Relaxed point defects in NaSrYWO6 (P21)

Each is one defect in a periodic cell, named by the atoms that it adds and removes. Nearby atoms may have rearranged, and its site needn't be the most stable one. Unless it was free, the lattice is the bulk crystal's, which may come from another functional.

O in place of one Y atom (Na8O49Sr8W8Y7, charge -1), loosely relaxed in r2SCAN:
80
Lattice="-11.41 0 -0.0141 -5.7092 5.7643 8.1349 5.7092 5.7643 -8.1349" pbc="T T T"
O -5.632 4.615 -6.493
W -1.422 5.687 -6.19
W -7.133 5.809 -6.096
O 2.689 6.796 -6.019
O 3.289 4.157 -5.858
O -2.983 6.728 -5.931
O -1.053 5.444 -4.46
O -6.719 6.04 -4.314
O -4.869 2.884 -3.851
O 0.988 2.939 -3.876
Na -1.321 3.211 -3.939
O 0.858 8.469 -3.846
O -4.533 8.6 -3.828
Na -3.293 5.671 -3.73
Na 0.706 5.896 -3.32
O -1.439 7.279 -2.616
O -8.36 9.566 -2.386
O -8.316 3.843 -2.321
O -2.803 3.877 -2.313
Y -7.127 5.755 -2.182
O -9.051 6.961 -2.169
O -2.711 9.758 -2.225
W -9.939 2.9 -2.075
W -4.304 2.881 -2.066
W -9.921 8.677 -2.122
O -2.746 7.103 -2.022
W -4.258 8.75 -1.991
O 0.341 10.158 -1.829
O -0.103 1.745 -1.698
O -5.526 7.317 -1.699
O -5.437 10.101 -1.671
O -5.819 1.656 -1.574
O -5.46 4.359 -1.642
O 0.429 4.353 -1.636
O -0.33 7.417 -1.603
O -9.817 8.508 -0.194
O -9.532 2.716 -0.133
O -3.88 2.83 -0.099
Sr -1.372 3.235 -0.139
O -3.845 8.542 -0.095
Sr -10.089 0.208 -0.035
Sr -4.27 0.24 -0.03
Sr -7.074 3.105 -0.012
Sr -10.152 5.94 0.046
Sr -4.206 5.875 -0.019
Sr -7.156 8.726 0.023
O -7.664 11.261 0.009
O -7.535 5.739 0.055
Sr -1.387 8.854 0.074
O -1.782 11.394 0.054
O -1.803 5.609 0.305
O -5.647 10.272 1.392
O -6.019 1.427 1.589
O -11.74 1.544 1.56
O -5.643 4.556 1.63
O -5.954 7.231 1.67
O -11.334 4.517 1.759
O -11.713 7.255 1.761
W -7.151 5.784 2
Y -9.958 2.83 2.085
Y -4.286 2.862 2.123
W -12.884 5.748 2.106
Y -4.277 8.748 2.124
O -8.193 9.769 2.131
O -8.194 4.158 2.178
O -8.71 6.823 2.199
Y -10.033 8.707 2.16
O -2.566 4.174 2.447
O -2.963 6.886 2.401
O -6.737 5.758 3.832
Na -12.633 2.992 3.905
O -12.31 5.739 3.937
Na -7.11 3.267 4.028
Na -10.021 5.864 3.975
Na -4.392 5.949 4.017
Na -12.905 8.482 3.964
O -14.712 6.949 5.807
O -9.024 6.986 5.851
Y -12.887 5.828 6.027
Y -7.152 5.866 6.022

O in place of one Y atom (Na8O49Sr8W8Y7, charge -3), loosely relaxed in r2SCAN:
80
Lattice="-11.41 0 -0.0141 -5.7092 5.7643 8.1349 5.7092 5.7643 -8.1349" pbc="T T T"
O -5.619 4.62 -6.526
W -1.416 5.786 -6.083
W 4.287 5.798 -6.114
O 2.727 6.849 -5.951
O -2.97 6.848 -5.84
O -2.489 4.178 -5.747
O -0.957 5.824 -4.326
O -6.687 5.935 -4.335
O -4.907 2.961 -3.876
O 1.097 3.036 -3.917
Na -1.117 3.491 -3.911
Na -7.139 8.475 -3.928
Na -3.624 5.356 -3.828
Na 1.087 5.712 -3.509
Na -1.501 7.868 -3.476
O -3.456 7.105 -2.515
O -2.732 3.611 -2.441
O -8.275 3.829 -2.316
O -8.898 7.062 -2.328
O -8.342 9.667 -2.272
O -2.684 9.673 -2.273
Y -7.101 5.756 -2.153
W -4.305 2.797 -2.101
W -9.907 2.866 -2.093
W -4.294 8.66 -2.118
W 1.421 8.686 -2.113
O -0.08 1.728 -1.795
O -0.003 7.551 -1.793
O 0.331 10.237 -1.773
O -5.362 4.381 -1.666
O 0.506 4.357 -1.676
O -5.869 7.528 -1.721
O -5.86 1.68 -1.588
O -5.442 10.152 -1.558
O -2.08 5.316 -0.751
O -3.864 2.718 -0.163
Sr -1.363 3.142 -0.179
O -3.842 8.506 -0.153
Sr -10.064 0.197 -0.054
O -9.549 2.692 -0.133
Sr -4.247 5.977 -0.111
Sr -10.197 6.072 -0.084
O -9.655 8.631 -0.121
Sr -1.343 8.841 -0.063
Sr -4.288 0.166 -0.01
Sr -7.102 3.108 -0.023
O -7.593 5.693 0.032
Sr -7.138 8.819 -0.022
O -1.784 11.468 0.027
O -7.627 11.38 0.122
O -1.565 6.296 0.209
O -5.651 4.591 1.538
O -11.709 1.541 1.574
O -5.983 1.486 1.581
O -11.354 4.634 1.599
O -5.983 7.255 1.578
O -5.671 10.302 1.601
O -11.729 7.371 1.859
Y -4.292 2.92 2.029
W -7.159 5.778 1.987
Y -9.991 2.895 2.11
O -2.502 4.273 2.071
Y -9.971 8.711 2.144
Y -4.265 8.661 2.056
O -8.207 4.192 2.209
W -12.806 5.809 2.179
O -8.714 6.839 2.175
O -2.452 9.94 2.179
O -2.967 6.841 2.497
O -6.678 5.872 3.779
O -12.281 5.777 3.928
Na -12.908 8.543 3.949
Na -9.958 5.615 3.985
Na -4.357 5.712 4.138
O -4.632 3.084 4.189
O -10.529 3.254 4.23
O -9.138 6.832 5.8
O -14.663 6.948 5.799
Y -7.185 5.815 5.934
Y -12.836 5.755 6.081

O in place of one Y atom (Na8O49Sr8W8Y7, charge -5), loosely relaxed in r2SCAN:
80
Lattice="-11.41 0 -0.0141 -5.7092 5.7643 8.1349 5.7092 5.7643 -8.1349" pbc="T T T"
O 3.856 5.725 -8.076
O -5.62 4.669 -6.564
O 0.063 4.556 -6.421
W -1.407 5.817 -6.068
W 4.28 5.849 -6.11
O -3.009 6.825 -5.903
O 2.689 6.824 -5.879
O -2.466 4.197 -5.824
O -6.677 5.947 -4.339
O -1.029 5.96 -4.301
O 0.972 2.942 -3.866
Na -6.93 2.897 -3.811
O -4.602 3.14 -3.849
Na -3.32 5.36 -3.727
Na -1.421 8.09 -3.499
Na 0.96 5.75 -3.387
O -2.21 2.436 -2.536
O -3.312 7.189 -2.45
O -8.385 3.964 -2.348
O -8.924 7.137 -2.274
O -8.4 9.781 -2.298
Y -7.085 5.804 -2.165
O -2.697 9.764 -2.236
W -4.105 2.8 -2.058
W -9.933 2.886 -2.071
W -4.254 8.707 -2.112
W 1.397 8.758 -2.083
O -5.923 1.9 -1.759
O -3.143 4.399 -1.756
O -5.787 7.513 -1.679
O -0.025 7.604 -1.677
O 0.084 1.684 -1.558
O -5.58 4.376 -1.648
O 0.477 4.398 -1.617
O -5.478 10.1 -1.511
Sr -1.39 3.408 -0.324
Sr -4.198 5.94 -0.269
Sr -9.979 0.212 -0.057
O -3.893 2.595 -0.095
O -9.453 2.772 -0.096
Sr -7.032 3.155 -0.06
Sr -10.14 6.113 -0.052
O -3.813 8.539 -0.103
O -9.612 8.712 -0.107
Sr -1.358 8.92 -0.055
Sr -7.11 8.852 -0.033
Sr -4.328 0.133 0.065
O -7.596 5.759 0.093
O -7.502 11.442 0.096
O -1.737 5.893 0.246
O -5.987 1.53 1.611
O -11.751 1.596 1.571
O -11.255 4.676 1.649
O -5.601 4.659 1.573
O -6.012 7.346 1.66
O -11.719 7.391 1.801
W -7.128 5.793 2.015
Y -9.985 2.914 2.068
Y -4.262 2.921 2.076
W -12.859 5.817 2.06
Y -4.2 8.665 2.103
Y -9.997 8.765 2.136
O -2.429 4.152 2.242
O -8.687 6.902 2.234
O -2.415 9.937 2.214
O -8.174 4.227 2.296
O -3.011 6.796 2.47
Na -6.964 8.524 3.68
Na -10.009 5.613 3.845
O -6.663 5.945 3.824
O -12.297 5.776 3.88
Na -12.823 3.02 4.081
O -4.739 3.049 4.222
O -10.493 3.239 4.242
Na -4.341 5.757 4.25
O -14.552 7.052 5.808
O -9.543 6.564 5.891
Y -12.711 5.848 6.018
Y -7.357 6.081 5.967
O -5.407 4.525 6.37

O in place of one Y atom (Na8O49Sr8W8Y7, charge -2, atomic moments summing to 0.9 μB), loosely relaxed in r2SCAN:
80
Lattice="-11.41 0 -0.0141 -5.7092 5.7643 8.1349 5.7092 5.7643 -8.1349" pbc="T T T"
W -7.115 5.755 -6.129
W -1.393 5.752 -6.127
O 2.726 6.789 -5.959
O -2.95 6.81 -5.837
O -0.935 5.594 -4.407
O -6.652 5.948 -4.344
Na -7.209 8.458 -4.033
O -4.83 2.973 -3.857
O 1.029 3.019 -3.878
Na -1.231 3.314 -3.918
Na -3.469 5.357 -3.931
O 0.991 8.721 -3.873
Na 0.839 5.915 -3.253
O -2.083 6.92 -2.631
O -8.301 3.815 -2.299
O -2.75 3.804 -2.312
O -3.396 6.911 -2.298
O -8.808 7.08 -2.293
O -2.73 9.617 -2.306
O -8.336 9.679 -2.269
Y -7.102 5.722 -2.19
W -9.943 2.887 -2.073
W -4.29 2.856 -2.07
W -9.961 8.667 -2.057
W -4.398 8.813 -2.03
O -0.138 1.764 -1.731
O -5.74 7.48 -1.697
O 0.302 10.175 -1.734
O -5.815 1.695 -1.568
O -5.402 4.367 -1.619
O 0.463 4.367 -1.602
O 0.137 7.451 -1.597
O -5.426 10.237 -1.584
Sr -1.35 3.303 -0.17
O -3.849 8.495 -0.165
O -9.542 2.692 -0.118
O -3.828 2.812 -0.097
O -9.572 8.654 -0.089
Sr -1.354 8.748 -0.075
Sr -10.041 0.172 -0.043
Sr -4.281 0.279 0.026
Sr -7.084 3.087 0.021
Sr -4.285 5.922 -0.021
Sr -10.059 6.007 0.025
Sr -7.149 8.816 0.01
O -1.831 11.346 0.042
O -7.517 5.666 0.072
O -7.592 11.405 0.071
O -1.868 5.719 0.272
O -11.736 1.51 1.512
O -5.642 10.291 1.463
O -5.612 4.564 1.638
O -11.322 10.356 1.599
O -5.976 1.494 1.653
O -11.31 4.597 1.693
O -5.975 7.238 1.655
O -11.695 7.293 1.674
W -7.134 5.758 2.029
Y -10.009 2.842 2.096
Y -4.224 2.889 2.117
W -12.86 5.771 2.078
Y -9.991 8.69 2.122
Y -4.261 8.71 2.109
O -8.184 4.136 2.241
O -8.695 6.8 2.221
O -2.408 9.882 2.238
O -8.193 9.884 2.277
O -2.443 4.161 2.448
O -2.991 6.854 2.4
O -6.684 5.762 3.84
Na -10.014 5.752 3.935
O -12.304 5.97 3.903
Na -12.873 8.445 3.934
Na -7.087 2.924 4.048
Na -4.311 5.692 4.055
O -10.496 3.052 4.286
O -14.747 6.942 5.806
O -9.069 6.923 5.832
Y -12.903 5.835 6.005
Y -7.168 5.827 6.011

O in place of one Y atom (Na8O49Sr8W8Y7, charge -4, atomic moments summing to 0.9 μB), loosely relaxed in r2SCAN:
80
Lattice="-11.41 0 -0.0141 -5.7092 5.7643 8.1349 5.7092 5.7643 -8.1349" pbc="T T T"
O -5.613 4.678 -6.554
O 0.056 4.564 -6.445
W -7.123 5.848 -6.118
W -1.406 5.813 -6.075
O 3.318 4.175 -5.883
O -3.011 6.836 -5.904
O 2.687 6.812 -5.885
O -2.484 4.204 -5.804
O -6.635 6.005 -4.338
O -1.044 5.953 -4.31
Na -7.123 8.663 -4.028
O 0.988 2.993 -3.866
Na -3.48 5.501 -3.858
O -4.707 3.071 -3.842
Na -1.404 8.075 -3.487
Na 0.945 5.772 -3.387
O -2.296 2.579 -2.478
O -3.285 7.187 -2.402
O -8.35 3.943 -2.332
O -8.894 7.123 -2.268
O -8.398 9.765 -2.316
Y -7.075 5.786 -2.169
O -2.691 9.769 -2.234
W -4.203 2.78 -2.062
W -9.927 2.897 -2.069
W -4.246 8.704 -2.1
W 1.402 8.738 -2.077
O -3.109 4.406 -1.947
O 0.283 10.267 -1.772
O -5.771 7.495 -1.686
O -0.003 7.569 -1.677
O 0.064 1.687 -1.593
O -5.888 1.83 -1.63
O -5.495 4.348 -1.604
O 0.471 4.392 -1.604
O -5.47 10.107 -1.512
Sr -1.355 3.377 -0.236
Sr -4.179 5.966 -0.22
Sr -9.99 0.216 -0.063
O -3.824 2.667 -0.106
O -9.475 2.772 -0.097
O -3.813 8.545 -0.095
O -9.614 8.717 -0.113
Sr -1.356 8.895 -0.051
Sr -4.337 0.162 0.043
Sr -7.062 3.158 -0.017
Sr -10.113 6.105 -0.036
Sr -7.106 8.84 -0.034
O -7.557 5.755 0.086
O -7.534 11.426 0.098
O -1.852 11.478 0.06
O -1.769 5.836 0.261
O -11.759 1.609 1.547
O -5.98 1.53 1.603
O -5.59 4.666 1.599
O -11.258 4.676 1.676
O -5.989 7.347 1.657
O -11.713 7.384 1.743
W -7.118 5.81 2.017
Y -9.981 2.909 2.081
Y -4.254 2.922 2.086
W -12.851 5.813 2.076
Y -4.201 8.692 2.099
Y -10.001 8.761 2.131
O -8.675 6.917 2.21
O -8.17 4.243 2.288
O -2.419 4.161 2.323
O -2.994 6.83 2.46
Na -6.953 8.575 3.699
Na -10 5.614 3.827
O -6.679 5.99 3.837
O -12.284 5.902 3.893
O -4.74 3.015 4.228
Na -4.327 5.749 4.198
Na -12.789 8.484 4.155
O -10.486 3.217 4.252
O -9.472 6.607 5.832
O -14.561 7.054 5.79
Y -12.75 5.813 6.029
Y -7.302 6.028 5.993

O in place of one W atom (Na8O49Sr8W7Y8, charge +2), loosely relaxed in r2SCAN:
80
Lattice="-11.41 0 -0.0141 -5.7092 5.7643 8.1349 5.7092 5.7643 -8.1349" pbc="T T T"
O 3.974 5.751 -8.01
O -0.033 4.571 -6.453
W -7.108 5.762 -6.03
O 3.2 4.184 -5.886
O 2.789 6.841 -5.778
O -1.24 5.069 -5.694
O -0.87 5.395 -4.386
O -6.639 5.804 -4.236
Na -7.039 8.644 -4.064
Na 1.509 5.571 -3.997
O 0.913 3.015 -3.917
O -4.677 3.272 -3.941
O -4.681 8.71 -3.897
Na -1.381 2.712 -3.798
Na -4.398 5.681 -3.836
O 0.837 8.627 -3.832
O -8.435 3.928 -2.366
O -8.956 7.062 -2.276
O -8.535 9.766 -2.283
W -4.387 2.896 -2.193
O -3.227 7.102 -2.247
O -2.877 9.847 -2.194
W 1.388 2.93 -2.109
Y -7.17 5.755 -2.081
Y -1.451 5.775 -2.085
W -4.348 8.653 -2.072
O -2.806 3.94 -1.962
W 1.383 8.627 -2.038
O -5.906 1.831 -1.917
O 0.286 4.492 -1.822
O -0.195 1.807 -1.74
O -5.798 7.445 -1.68
O -5.59 10.105 -1.668
O 0.162 10.097 -1.713
O -5.426 4.395 -1.59
O -0.105 7.442 -1.598
O -9.77 2.982 -0.199
Sr -10.231 0.205 -0.111
O -9.598 8.608 -0.111
O -3.969 8.646 -0.08
Sr -4.167 11.417 -0.06
O -4.05 2.561 -0.023
Sr -7.192 3.046 -0.018
Sr -10.07 5.911 -0.008
Sr -4.285 5.925 0.021
Sr -7.096 8.753 -0.006
Sr -1.407 8.832 0.029
O -7.817 0.473 0.144
Sr -1.357 3.055 0.08
O -7.561 5.651 0.124
O -1.724 5.678 0.14
O -5.183 1.866 0.673
O -8.4 1.148 1.336
O -5.966 7.217 1.626
O -11.636 1.481 1.72
O -5.599 4.579 1.717
O -11.669 7.287 1.728
O -11.325 10.329 1.663
O -11.257 4.588 1.784
Y -9.881 2.824 2.029
W -12.778 5.756 2.103
W -7.122 5.754 2.056
Y -9.959 8.663 2.063
Y -4.256 8.565 2.151
Y -4.194 2.944 2.281
O -8.148 4.135 2.33
O -2.398 4.13 2.275
O -8.672 6.835 2.26
O -2.97 6.78 2.274
O -7.849 9.689 2.484
O -12.429 5.875 3.922
O -6.696 5.859 3.884
Na -10.015 5.555 3.977
Na -12.819 8.588 4.037
Na -4.343 5.773 4.095
Na -7.12 3.257 4.257
O -9.041 7.095 5.747
O -14.783 7.054 5.786
Y -7.19 5.847 6.034
Y -12.957 5.847 6.081

O in place of one W atom (Na8O49Sr8W7Y8, charge +4), loosely relaxed in r2SCAN:
80
Lattice="-11.41 0 -0.0141 -5.7092 5.7643 8.1349 5.7092 5.7643 -8.1349" pbc="T T T"
O 3.975 5.793 -8.003
O -0.183 4.585 -6.433
W -7.106 5.773 -6.033
O 3.055 4.315 -5.879
O 2.913 7.004 -5.756
O -1.291 5.2 -5.642
O -2.304 4.187 -5.458
O -0.807 5.607 -4.372
O -6.638 5.73 -4.236
Na 1.568 5.8 -4.13
Na -7.125 8.499 -4.055
O 0.821 3.062 -3.865
O -4.668 3.194 -3.948
O 0.797 8.522 -3.852
O -4.739 8.722 -3.853
Na -4.387 5.619 -3.738
O -8.6 9.801 -2.419
O -8.48 3.904 -2.276
O -8.892 7.097 -2.275
W 1.383 2.838 -2.166
W -4.379 2.863 -2.196
O -3.145 7.13 -2.222
O -2.903 9.85 -2.155
Y -7.174 5.747 -2.105
W 1.374 8.617 -2.078
O -2.783 3.896 -1.958
Y -1.395 5.683 -2.047
W -4.343 8.628 -2.047
O -5.892 1.808 -1.877
O 0.088 10.024 -1.769
O -0.105 1.703 -1.657
O -5.759 7.389 -1.678
O -5.393 4.412 -1.649
O -0.041 7.35 -1.591
O -5.621 10.07 -1.63
O 0.333 4.264 -1.431
Sr -7.005 3.227 -0.054
O -9.585 8.705 -0.144
Sr -4.189 11.401 -0.057
O -9.473 2.613 -0.043
O -4.102 2.569 0.002
Sr -10.008 5.987 0.02
Sr -4.299 5.955 0.014
O -4.018 8.643 -0.046
Sr -7.098 8.678 -0.034
Sr -1.448 8.762 -0.012
O -7.859 0.359 0.059
Sr -1.414 2.96 0.121
O -7.514 5.708 0.129
O -1.786 5.715 0.143
O -5.192 1.839 0.742
O -8.396 1.335 0.813
O -11.631 7.286 1.632
O -11.531 1.421 1.744
O -11.269 4.582 1.67
O -5.584 4.623 1.714
O -5.981 7.253 1.685
O -11.425 10.246 1.657
W -12.799 5.804 2.047
Y -9.972 8.673 2.044
Y -10.002 2.968 2.139
W -7.118 5.761 2.086
Y -4.297 8.609 2.153
Y -4.195 2.999 2.293
O -8.124 4.121 2.336
O -2.401 4.206 2.31
O -8.669 6.853 2.26
O -2.924 6.884 2.319
O -12.273 5.932 3.833
O -6.694 5.906 3.899
Na -9.953 5.675 3.988
Na -12.794 8.696 3.966
Na -4.354 5.716 4.1
Na -7.21 8.366 4.217
Na -7.165 3.119 4.333
O -14.737 7.018 5.769
O -9.025 7.074 5.757
Y -12.88 5.786 5.879
Y -7.214 5.815 6.034
Sr -16.041 5.796 8.005

O in place of one W atom (Na8O49Sr8W7Y8, charge -2, atomic moments summing to 1.9 μB), loosely relaxed in r2SCAN:
80
Lattice="-11.41 0 -0.0141 -5.7092 5.7643 8.1349 5.7092 5.7643 -8.1349" pbc="T T T"
W -7.094 5.719 -6.076
O 2.818 6.857 -5.851
O 3.337 4.107 -5.752
O -1.856 6.103 -5.498
O -3.043 6.838 -5.397
Na 1.055 5.844 -4.635
Na -1.311 3.333 -4.318
O -6.593 5.863 -4.271
O -1.229 6.06 -4.232
Na -1.355 8.544 -4.162
Na -4.261 5.445 -3.96
Na -7.136 8.386 -4.008
Na -7.104 2.865 -3.911
O -4.772 3.019 -3.907
O 0.918 3.047 -3.842
O -2.697 3.943 -2.427
O -8.966 7.033 -2.416
O -3.343 6.998 -2.251
O -8.409 9.714 -2.338
O -2.705 9.668 -2.297
O -8.429 3.941 -2.206
W -4.25 2.891 -2.1
W 1.43 2.859 -2.07
Y -7.142 5.787 -2.106
W -9.937 8.641 -2.092
W -4.307 8.646 -2.053
Y -1.482 5.789 -2.024
O -5.784 1.786 -1.765
O -5.368 4.446 -1.729
O -0.097 7.468 -1.725
O -5.356 10.208 -1.656
O -0.03 1.643 -1.63
O 0.237 4.345 -1.622
O -5.876 7.567 -1.649
O 0.309 10.153 -1.649
O -7.518 0.173 -0.178
O -3.832 2.883 -0.162
O -9.552 8.501 -0.186
O -9.568 2.716 -0.111
Sr -9.974 5.925 -0.089
O -3.855 8.518 -0.114
Sr -1.385 8.896 -0.082
Sr -9.893 0.117 0.043
Sr -7.085 2.9 0.036
Sr -1.325 3.004 0.006
Sr -4.404 5.999 -0.019
Sr -4.451 0.24 0.082
O -1.937 5.543 0.111
O -7.497 5.594 0.099
O -1.885 11.432 0.128
Sr -7.041 9.227 0.207
O -11.762 7.225 1.422
O -11.612 1.436 1.641
O -11.271 4.581 1.56
O -11.348 10.295 1.563
O -5.75 1.65 1.707
O -5.567 4.631 1.687
O -6.067 7.282 1.685
O -5.373 10.285 1.73
W -12.809 5.745 2.033
W -7.145 5.749 2.047
Y -9.987 2.919 2.115
Y -4.155 3.004 2.109
Y -10.042 8.563 2.084
Y -4.222 8.642 2.142
O -8.784 6.672 2.23
O -8.389 9.796 2.206
O -8.111 4.063 2.269
O -3.017 6.65 2.314
O -2.254 4.05 2.405
O -12.183 6.016 3.75
O -6.718 5.812 3.868
Na -9.894 5.603 4.137
Na -4.377 5.629 4.133
O -4.727 3.079 4.245
O -10.488 3.046 4.27
O -14.653 7.084 5.629
O -8.965 7.037 5.833
Y -12.827 5.806 5.93
Y -7.144 5.788 6.038

O in place of one W atom (Na8O49Sr8W7Y8, charge -4), loosely relaxed in r2SCAN:
80
Lattice="-11.41 0 -0.0141 -5.7092 5.7643 8.1349 5.7092 5.7643 -8.1349" pbc="T T T"
O 3.745 5.674 -8.003
O -2.591 5.685 -6.097
W 4.272 5.764 -6.1
O 2.733 6.831 -5.833
O 3.298 4.119 -5.738
O -2.991 4.436 -5.448
O -3.297 6.786 -5.43
Na -1.336 7.784 -4.719
Na -1.038 3.945 -4.617
Na 1.444 5.606 -4.359
O -6.655 5.906 -4.285
Na -7.097 8.386 -4.008
Na -7.122 2.81 -3.916
O -4.787 2.992 -3.89
O -0.603 5.935 -3.893
O 0.947 3.008 -3.823
Na -4.31 5.472 -3.835
O -8.405 9.675 -2.41
O -2.725 3.958 -2.339
O -8.964 7.047 -2.308
O -3.31 6.989 -2.309
O -8.438 3.935 -2.241
O -2.679 9.667 -2.249
W -4.236 2.865 -2.083
Y -7.147 5.786 -2.113
Y -1.379 5.821 -2.106
W -4.24 8.636 -2.085
W 1.43 8.665 -2.061
W 1.416 2.849 -2.044
O -5.807 1.778 -1.739
O -5.402 4.439 -1.742
O -5.841 7.525 -1.7
O -5.327 10.155 -1.68
O -0.051 1.647 -1.598
O 0.314 10.205 -1.634
O 0.305 4.299 -1.494
O -0.012 7.524 -1.481
O -3.842 2.904 -0.161
O -9.5 2.638 -0.097
Sr -4.363 5.947 -0.066
O -3.825 8.422 -0.128
O -9.473 8.687 -0.096
Sr -9.819 0.104 -0.008
Sr -7.059 3.031 -0.013
Sr -1.379 3.063 -0.013
Sr -9.958 5.998 -0.027
Sr -1.406 8.917 -0.034
Sr -6.981 9.048 0.038
O -7.492 5.635 0.09
Sr -4.737 0.237 0.221
O -1.916 5.583 0.196
O -11.239 4.604 1.544
O -11.769 7.287 1.509
O -11.385 10.349 1.545
O -11.74 1.509 1.617
O -5.853 1.833 1.573
O -6.036 7.272 1.642
O -5.541 4.713 1.725
O -5.481 10.083 1.68
Y -9.997 2.906 2.081
Y -4.261 2.945 2.141
W -12.821 5.704 2.057
W -7.117 5.771 2.072
Y -10.091 8.603 2.1
Y -4.204 8.581 2.122
O -8.144 4.138 2.244
O -8.732 6.808 2.212
O -2.22 4.03 2.427
O -3.011 6.615 2.428
O -12.096 5.978 3.753
O -6.739 5.866 3.886
Na -9.84 5.609 4.067
O -10.441 3.052 4.246
Na -4.402 5.616 4.15
O -4.797 3.06 4.31
O -14.657 7.036 5.678
O -8.985 7.023 5.812
Y -12.817 5.77 5.876
Y -7.167 5.796 6.057
O -13.161 5.663 7.873

O in place of one W atom (Na8O49Sr8W7Y8, charge -6), loosely relaxed in r2SCAN:
80
Lattice="-11.41 0 -0.0141 -5.7092 5.7643 8.1349 5.7092 5.7643 -8.1349" pbc="T T T"
O 3.779 5.69 -7.976
O -5.675 4.64 -6.476
W -7.143 5.849 -6.083
Na -1.403 6.002 -5.954
O 2.695 6.846 -5.776
O -3.389 6.918 -5.845
O 3.297 4.177 -5.691
O -3.006 4.189 -4.833
Na -0.989 3.573 -4.545
O -6.643 6.016 -4.255
Na 1.601 5.543 -4.156
Na -4.288 5.855 -4.146
O -0.516 5.696 -3.998
Na -7.138 8.498 -4.05
O 1.037 2.949 -3.852
O -4.944 2.815 -3.775
O -3.341 7.049 -2.393
O -8.985 7.062 -2.371
O -8.444 4.029 -2.292
O -2.781 4.013 -2.253
Y -1.401 5.902 -2.281
O -8.317 9.663 -2.266
O -2.684 9.736 -2.213
Y -7.13 5.849 -2.09
W -4.231 8.692 -2.064
W -9.978 2.903 -2.032
W -4.271 2.911 -2.036
W -9.957 8.709 -2.036
O -5.454 4.433 -1.669
O -5.77 1.746 -1.58
O -0.045 1.705 -1.614
O 0.287 4.364 -1.589
O -5.807 7.556 -1.635
O -0.051 7.557 -1.593
O -5.319 10.199 -1.602
O 0.344 10.245 -1.541
O -9.533 2.799 -0.135
O -3.834 2.938 -0.1
Sr -4.311 5.964 -0.064
O -3.742 8.434 -0.136
O -9.559 8.56 -0.12
Sr -1.391 3.166 -0.043
Sr -10.005 6.033 -0.04
Sr -1.324 8.936 -0.009
Sr -7.076 3.038 0.07
O -1.876 5.681 0.123
O -7.526 5.761 0.093
Sr -7.013 9.065 0.059
Sr -9.773 0.182 0.226
Sr -4.547 0.296 0.182
O -5.803 1.807 1.524
O -11.292 4.664 1.517
O -11.827 1.609 1.628
O -11.772 7.324 1.575
O -5.434 10.155 1.598
O -5.575 4.751 1.678
O -6.027 7.345 1.665
O -8.378 9.981 1.847
W -12.819 5.741 2.027
W -7.13 5.837 2.082
Y -4.177 8.657 2.081
Y -9.926 2.95 2.178
Y -4.332 2.972 2.206
O -8.151 4.261 2.209
Y -10.037 8.676 2.205
O -2.286 4.076 2.34
O -8.747 6.838 2.28
O -3.036 6.667 2.351
O -12.219 5.939 3.792
O -6.697 5.944 3.897
Na -9.934 5.831 4.14
Na -4.363 5.8 4.137
Na -12.953 8.535 4.179
O -10.519 3.155 4.303
O -4.685 3.286 4.354
O -14.594 7.1 5.725
O -8.931 7.073 5.899
Y -12.809 5.805 5.995
Y -7.118 5.82 6.066
O -13.173 5.766 7.991

O in place of one W atom (Na8O49Sr8W7Y8, charge +3, atomic moments summing to 0.9 μB), loosely relaxed in r2SCAN:
80
Lattice="-11.41 0 -0.0141 -5.7092 5.7643 8.1349 5.7092 5.7643 -8.1349" pbc="T T T"
O 3.966 5.778 -7.996
O -0.081 4.574 -6.405
W -7.109 5.774 -6.033
O 3.133 4.246 -5.881
O 2.853 6.932 -5.752
O -1.246 5.083 -5.622
O -2.184 3.992 -5.528
O -0.818 5.448 -4.336
O -6.643 5.763 -4.234
Na -7.113 2.952 -4.121
Na -7.089 8.525 -4.077
Na 1.559 5.641 -4.042
O 0.935 2.932 -3.866
O -4.689 3.198 -3.948
O -4.722 8.782 -3.881
Na -4.411 5.617 -3.782
O 0.788 8.596 -3.84
O -8.558 9.773 -2.4
O -8.47 3.958 -2.329
O -8.952 7.076 -2.287
O -3.221 7.117 -2.276
W -4.396 2.875 -2.191
O -2.877 9.838 -2.159
W 1.395 2.904 -2.061
Y -7.178 5.779 -2.096
Y -1.45 5.759 -2.076
W 1.374 8.637 -2.065
W -4.353 8.655 -2.07
O -2.821 3.931 -1.971
O -5.903 1.804 -1.875
O -0.163 1.748 -1.699
O 0.253 4.395 -1.682
O -5.795 7.441 -1.689
O 0.151 10.099 -1.726
O -5.437 4.396 -1.632
O -0.095 7.425 -1.599
O -5.599 10.107 -1.635
Sr -10.258 0.164 -0.117
O -9.665 2.85 -0.131
Sr -7.126 3.14 -0.063
O -4 8.636 -0.067
O -9.574 8.665 -0.141
O -4.085 2.576 -0.002
Sr -4.322 5.948 0
Sr -10.045 5.96 -0.034
Sr -7.088 8.753 -0.013
Sr -1.433 8.83 0.003
Sr -4.2 11.435 -0.049
O -7.739 0.167 0.134
Sr -1.4 3.021 0.077
O -7.542 5.67 0.116
O -1.799 5.712 0.128
O -5.202 1.881 0.725
O -8.137 1.023 1.103
O -11.673 7.304 1.63
O -11.579 1.463 1.739
O -11.273 4.613 1.666
O -5.59 4.617 1.707
O -6 7.241 1.662
O -11.355 10.308 1.662
W -12.807 5.797 2.039
Y -9.975 8.653 2.038
Y -9.979 2.965 2.056
W -7.127 5.752 2.06
O -8.706 6.803 2.236
Y -4.276 8.576 2.163
Y -4.193 3 2.297
O -8.112 4.084 2.305
O -2.366 4.158 2.29
O -2.974 6.805 2.31
O -12.3 5.94 3.831
O -6.739 5.867 3.891
Na -9.964 5.652 3.987
Na -4.395 5.85 4.171
Na -7.158 3.215 4.276
Na -7.098 8.413 4.342
O -9.037 7.084 5.772
Y -12.894 5.794 5.886
O -14.718 7.035 5.905
Y -7.207 5.831 6.043
